Relaxed structures from a DFT study of HfF4 adsorbed on Ru(0001), with a quarter layer of O in hcp hollows (2×2)

They can include metastable forms and reference structures, such as a clean host or a free molecule. Learned potentials proposed many of the starting structures, and made any amorphous part.

A slab (F4HfO4Ru64), relaxed in r2SCAN+rVV10 with the first 32 atoms held:
73
Lattice="10.788 0 0 -5.394 9.3427 0 0 0 28" pbc="T T F"
Ru 0 1.557 5
Ru 2.697 1.557 5
Ru 5.394 1.557 5
Ru 8.091 1.557 5
Ru -1.349 3.893 5
Ru 1.349 3.893 5
Ru 4.045 3.893 5
Ru 6.743 3.893 5
Ru -2.697 6.229 5
Ru 0 6.229 5
Ru 2.697 6.229 5
Ru 5.394 6.229 5
Ru -4.045 8.564 5
Ru -1.349 8.564 5
Ru 1.349 8.564 5
Ru 4.045 8.564 5
Ru 1.349 0.779 7.126
Ru 4.045 0.779 7.126
Ru 6.743 0.779 7.126
Ru 9.44 0.779 7.126
Ru 0 3.114 7.126
Ru 2.697 3.114 7.126
Ru 5.394 3.114 7.126
Ru 8.091 3.114 7.126
Ru -1.349 5.45 7.126
Ru 1.349 5.45 7.126
Ru 4.045 5.45 7.126
Ru 6.743 5.45 7.126
Ru -2.697 7.786 7.126
Ru 0 7.786 7.126
Ru 2.697 7.786 7.126
Ru 5.394 7.786 7.126
Ru 2.684 1.542 9.246
Ru 0.004 1.553 9.216
Ru 5.415 1.562 9.191
Ru -2.691 6.223 9.215
Ru 2.703 6.225 9.222
Ru -1.369 8.557 9.244
Ru 8.098 1.53 9.27
Ru -1.319 3.906 9.282
Ru 1.336 3.906 9.295
Ru 4.066 3.903 9.278
Ru 6.721 3.908 9.267
Ru 0.008 6.209 9.297
Ru 5.398 6.196 9.281
Ru -4.024 8.571 9.273
Ru 1.372 8.569 9.276
Ru 4.017 8.578 9.277
Ru 3.996 0.747 11.223
Ru 1.427 0.723 11.348
Ru 2.72 3.08 11.323
Ru 8.086 3.111 11.27
Ru -0.018 7.824 11.322
Ru 5.389 7.783 11.275
Ru -2.707 7.874 11.347
Ru 6.825 0.739 11.357
Ru 9.357 0.739 11.365
Ru -0.002 3.204 11.365
Ru 5.402 3.196 11.354
Ru -1.263 5.397 11.368
Ru 1.277 5.408 11.375
Ru 4.135 5.402 11.368
Ru 6.667 5.4 11.364
Ru 2.699 7.88 11.366
O 0.013 1.544 12.473
O -2.696 6.236 12.472
O 2.713 6.232 12.481
O 5.365 1.536 12.594
F 3.049 2.46 13.572
F -0.388 8.421 13.58
Hf 4.026 0.768 14.119
F -2.955 9.193 14.623
F 4.941 1.299 15.679

A slab (F4HfO4Ru64), relaxed in r2SCAN+rVV10 with the first 32 atoms held:
73
Lattice="10.788 0 0 -5.394 9.3427 0 0 0 28" pbc="T T F"
Ru 0 1.557 5
Ru 2.697 1.557 5
Ru 5.394 1.557 5
Ru 8.091 1.557 5
Ru -1.349 3.893 5
Ru 1.349 3.893 5
Ru 4.045 3.893 5
Ru 6.743 3.893 5
Ru -2.697 6.229 5
Ru 0 6.229 5
Ru 2.697 6.229 5
Ru 5.394 6.229 5
Ru -4.045 8.564 5
Ru -1.349 8.564 5
Ru 1.349 8.564 5
Ru 4.045 8.564 5
Ru 1.349 0.779 7.126
Ru 4.045 0.779 7.126
Ru 6.743 0.779 7.126
Ru 9.44 0.779 7.126
Ru 0 3.114 7.126
Ru 2.697 3.114 7.126
Ru 5.394 3.114 7.126
Ru 8.091 3.114 7.126
Ru -1.349 5.45 7.126
Ru 1.349 5.45 7.126
Ru 4.045 5.45 7.126
Ru 6.743 5.45 7.126
Ru -2.697 7.786 7.126
Ru 0 7.786 7.126
Ru 2.697 7.786 7.126
Ru 5.394 7.786 7.126
Ru 0.005 1.552 9.215
Ru 5.404 1.553 9.216
Ru -2.692 6.224 9.213
Ru 2.705 6.227 9.216
Ru 2.707 1.531 9.264
Ru 8.099 1.528 9.273
Ru -1.329 3.909 9.261
Ru 1.33 3.91 9.261
Ru 4.066 3.9 9.283
Ru 6.716 3.905 9.274
Ru 0.005 6.201 9.275
Ru 5.396 6.199 9.277
Ru -4.018 8.567 9.264
Ru -1.372 8.578 9.271
Ru 1.38 8.576 9.279
Ru 4.022 8.581 9.269
Ru 1.436 0.714 11.331
Ru 2.672 3.101 11.296
Ru 8.097 3.111 11.27
Ru -0.012 3.208 11.32
Ru 0.002 7.788 11.272
Ru 5.393 7.793 11.268
Ru 3.974 0.724 11.354
Ru 6.838 0.731 11.369
Ru 9.38 0.744 11.374
Ru 5.399 3.201 11.361
Ru -1.264 5.4 11.36
Ru 1.266 5.415 11.354
Ru 4.132 5.405 11.363
Ru 6.665 5.405 11.362
Ru -2.7 7.873 11.36
Ru 2.703 7.881 11.368
O 5.397 1.545 12.476
O -2.685 6.228 12.478
O 2.694 6.225 12.477
O 0.077 1.593 12.589
F 2.364 2.93 13.481
Hf 0.814 2.244 14.58
F -0.872 3.115 14.675
F 0.776 0.406 15.027
F 1.587 2.955 16.155

A slab (F4HfO4Ru64), relaxed in rev-vdW-DF2 with the first 32 atoms held:
73
Lattice="10.8452 0 0 -5.4226 9.3922 0 0 0 28.1484" pbc="T T F"
Ru 0 1.565 5.027
Ru 2.711 1.565 5.027
Ru 5.423 1.565 5.027
Ru 8.134 1.565 5.027
Ru -1.356 3.914 5.027
Ru 1.356 3.914 5.027
Ru 4.066 3.914 5.027
Ru 6.779 3.914 5.027
Ru -2.711 6.262 5.027
Ru 0 6.262 5.027
Ru 2.711 6.262 5.027
Ru 5.423 6.262 5.027
Ru -4.066 8.609 5.027
Ru -1.356 8.609 5.027
Ru 1.356 8.609 5.027
Ru 4.066 8.609 5.027
Ru 1.356 0.783 7.164
Ru 4.066 0.783 7.164
Ru 6.779 0.783 7.164
Ru 9.49 0.783 7.164
Ru 0 3.131 7.164
Ru 2.711 3.131 7.164
Ru 5.423 3.131 7.164
Ru 8.134 3.131 7.164
Ru -1.356 5.479 7.164
Ru 1.356 5.479 7.164
Ru 4.066 5.479 7.164
Ru 6.779 5.479 7.164
Ru -2.711 7.827 7.164
Ru 0 7.827 7.164
Ru 2.711 7.827 7.164
Ru 5.423 7.827 7.164
Ru 5.443 1.571 9.242
Ru 8.14 1.54 9.316
Ru 0.003 1.562 9.266
Ru 2.698 1.551 9.297
Ru -1.328 3.927 9.328
Ru 1.344 3.927 9.342
Ru 4.086 3.924 9.324
Ru 6.758 3.928 9.313
Ru 0.008 6.244 9.345
Ru 5.425 6.231 9.325
Ru -2.706 6.256 9.265
Ru 2.716 6.258 9.272
Ru -4.046 8.617 9.319
Ru -1.376 8.603 9.294
Ru 1.377 8.614 9.324
Ru 4.039 8.623 9.322
Ru 4.018 0.753 11.291
Ru 8.129 3.128 11.331
Ru 5.417 7.825 11.335
Ru 1.432 0.726 11.408
Ru 6.859 0.746 11.415
Ru 9.41 0.745 11.423
Ru 2.733 3.099 11.383
Ru -0.004 3.218 11.424
Ru 5.431 3.21 11.41
Ru -1.273 5.427 11.428
Ru 1.284 5.438 11.433
Ru 4.156 5.433 11.426
Ru 6.704 5.432 11.423
Ru -2.724 7.912 11.406
Ru -0.017 7.863 11.383
Ru 2.714 7.919 11.425
O 0.012 1.553 12.542
O -2.71 6.268 12.541
O 2.726 6.264 12.548
O 5.399 1.55 12.651
F 3.082 2.491 13.667
F -0.39 8.484 13.676
Hf 4.063 0.795 14.223
F -2.932 9.288 14.825
F 5.044 1.365 15.744

A slab (F4HfO4Ru64), relaxed in vdW-DF2 with the first 32 atoms held:
73
Lattice="11.1785 0 0 -5.5893 9.6809 0 0 0 29.0136" pbc="T T F"
Ru 0 1.613 5.181
Ru 2.795 1.613 5.181
Ru 5.589 1.613 5.181
Ru 8.384 1.613 5.181
Ru -1.398 4.034 5.181
Ru 1.398 4.034 5.181
Ru 4.191 4.034 5.181
Ru 6.987 4.034 5.181
Ru -2.795 6.455 5.181
Ru 0 6.455 5.181
Ru 2.795 6.455 5.181
Ru 5.589 6.455 5.181
Ru -4.191 8.874 5.181
Ru -1.398 8.874 5.181
Ru 1.398 8.874 5.181
Ru 4.191 8.874 5.181
Ru 1.398 0.807 7.384
Ru 4.191 0.807 7.384
Ru 6.987 0.807 7.384
Ru 9.782 0.807 7.384
Ru 0 3.227 7.384
Ru 2.795 3.227 7.384
Ru 5.589 3.227 7.384
Ru 8.384 3.227 7.384
Ru -1.398 5.647 7.384
Ru 1.398 5.647 7.384
Ru 4.191 5.647 7.384
Ru 6.987 5.647 7.384
Ru -2.795 8.068 7.384
Ru 0 8.068 7.384
Ru 2.795 8.068 7.384
Ru 5.589 8.068 7.384
Ru 0.003 1.611 9.544
Ru 5.597 1.609 9.544
Ru -2.787 6.45 9.539
Ru 2.799 6.453 9.544
Ru 2.791 1.585 9.601
Ru 8.383 1.581 9.609
Ru -1.364 4.046 9.615
Ru 1.379 4.045 9.623
Ru 4.215 4.051 9.601
Ru 6.966 4.054 9.593
Ru 0.006 6.42 9.615
Ru 5.593 6.423 9.61
Ru -4.163 8.887 9.61
Ru -1.425 8.882 9.593
Ru 1.425 8.892 9.609
Ru 4.16 8.893 9.61
Ru 4.103 0.737 11.732
Ru 2.82 3.213 11.704
Ru 8.375 3.223 11.671
Ru 5.605 3.34 11.733
Ru -0.001 8.078 11.671
Ru 5.584 8.07 11.672
Ru 1.489 0.738 11.771
Ru 7.067 0.761 11.797
Ru 9.678 0.759 11.783
Ru -0.005 3.328 11.778
Ru -1.299 5.59 11.78
Ru 1.308 5.601 11.777
Ru 4.297 5.603 11.771
Ru 6.9 5.595 11.773
Ru -2.793 8.169 11.773
Ru 2.785 8.181 11.783
O 0.008 1.598 12.882
O -2.795 6.455 12.885
O 2.812 6.455 12.882
O 5.514 1.658 13.011
F 3.242 2.969 14.029
Hf 4.744 2.092 15.114
F 4.803 0.165 15.329
F 6.439 3.006 15.347
F 3.902 2.563 16.792
